Relaxed surfaces of PtLi2 (P6/mmm)

Miller indices refer to the conventional cell with roughly a = 4.2 Å, c = 2.6 Å. A slab's termination, or an adsorbate's site, needn't be the most stable one. Unless it was free, the lattice is the bulk crystal's, which may come from another functional.

A (10-10) slab (8 Li and 4 Pt atoms), relaxed in r2SCAN:
12
Lattice="2.6601 0 0 0 4.1645 0 0 0 27.4441" pbc="T T F"
Li 1.33 0 7.105
Pt 0 2.082 8.298
Li 1.33 0 9.509
Li 1.33 2.082 10.69
Pt 0 0 11.916
Li 1.33 2.082 13.114
Li 1.33 0 14.33
Pt 0 2.082 15.529
Li 1.33 0 16.754
Li 1.33 2.082 17.935
Pt 0 0 19.146
Li 1.33 2.082 20.339

A (11-20) slab (32 Li and 16 Pt atoms), relaxed in r2SCAN:
48
Lattice="2.6601 0 0 0 14.4263 0 0 0 30.8781" pbc="T T F"
Li 1.33 2.331 7.218
Li 1.33 12.096 7.218
Pt 0 0 7.406
Li 1.33 5.75 8.93
Li 1.33 8.676 8.93
Pt 0 3.493 9.233
Pt 0 10.934 9.233
Li 1.33 1.155 9.325
Li 1.33 13.272 9.325
Pt 0 7.213 10.905
Li 1.33 4.824 11.177
Li 1.33 9.602 11.177
Pt 0 0 11.44
Li 1.33 2.407 11.356
Li 1.33 12.019 11.356
Li 1.33 6.023 13.234
Li 1.33 8.403 13.234
Li 1.33 1.206 13.449
Pt 0 3.628 13.354
Pt 0 10.798 13.354
Li 1.33 13.221 13.449
Pt 0 7.213 15.325
Li 1.33 4.811 15.365
Li 1.33 9.616 15.365
Li 1.33 2.403 15.513
Li 1.33 12.024 15.513
Pt 0 0 15.553
Li 1.33 6.008 17.429
Li 1.33 8.419 17.429
Pt 0 3.585 17.524
Pt 0 10.841 17.524
Li 1.33 1.19 17.644
Li 1.33 13.236 17.644
Pt 0 7.213 19.438
Li 1.33 4.806 19.522
Li 1.33 9.62 19.522
Li 1.33 2.389 19.702
Li 1.33 12.037 19.702
Pt 0 0 19.973
Pt 0 3.721 21.645
Li 1.33 6.058 21.553
Li 1.33 8.368 21.553
Pt 0 10.706 21.645
Li 1.33 1.463 21.948
Li 1.33 12.963 21.948
Pt 0 7.213 23.472
Li 1.33 4.882 23.66
Li 1.33 9.544 23.66

A (21-30) slab (20 Li and 10 Pt atoms), relaxed in r2SCAN:
30
Lattice="2.6601 0 0 0 11.0183 0 0 0 27.3972" pbc="T T F"
Li 1.33 10.341 7.203
Pt 0 8.085 7.74
Li 1.33 5.803 7.808
Li 1.33 2.918 8.321
Pt 0 0.753 9.018
Li 1.33 9.462 9.48
Li 1.33 7.13 9.806
Pt 0 4.699 9.983
Li 1.33 2.408 10.695
Li 1.33 0.043 11.266
Pt 0 8.659 11.709
Li 1.33 6.259 12.029
Li 1.33 3.927 12.528
Pt 0 1.612 13.055
Li 1.33 10.249 13.516
Li 1.33 7.853 13.881
Pt 0 5.472 14.342
Li 1.33 3.156 14.869
Li 1.33 0.824 15.368
Pt 0 9.442 15.688
Li 1.33 7.04 16.131
Li 1.33 4.675 16.702
Pt 0 2.384 17.415
Li 1.33 10.971 17.592
Li 1.33 8.639 17.917
Pt 0 6.33 18.38
Li 1.33 4.165 19.077
Li 1.33 1.28 19.59
Pt 0 10.016 19.658
Li 1.33 7.76 20.194

A (30-31) slab (20 Li and 10 Pt atoms), relaxed in r2SCAN:
30
Lattice="4.1645 0 0 2.0823 8.7573 0 0 0 25.1751" pbc="T T F"
Li 2.082 8.71 7.051
Li 2.082 5.581 7.878
Pt 4.165 7.262 7.902
Li 4.165 2.763 8.136
Pt 2.082 0.982 8.77
Li 2.082 7.867 9.347
Li 4.165 5.255 9.448
Pt 2.082 3.415 9.746
Li 4.165 1.555 10.283
Li 4.165 7.687 10.502
Pt 2.082 5.779 10.965
Li 4.165 3.918 11.417
Li 2.082 1.343 11.537
Pt 2.082 8.213 12.071
Li 4.165 6.326 12.536
Li 2.082 3.762 12.639
Pt 4.165 1.875 13.104
Li 4.165 8.746 13.638
Li 2.082 6.17 13.758
Pt 4.165 4.309 14.21
Li 2.082 2.401 14.673
Li 2.082 8.533 14.892
Pt 4.165 6.673 15.429
Li 2.082 4.833 15.727
Li 4.165 2.222 15.828
Pt 2.082 0.349 16.405
Li 2.082 7.325 17.04
Pt 2.082 2.826 17.273
Li 4.165 4.507 17.297
Li 4.165 1.378 18.124
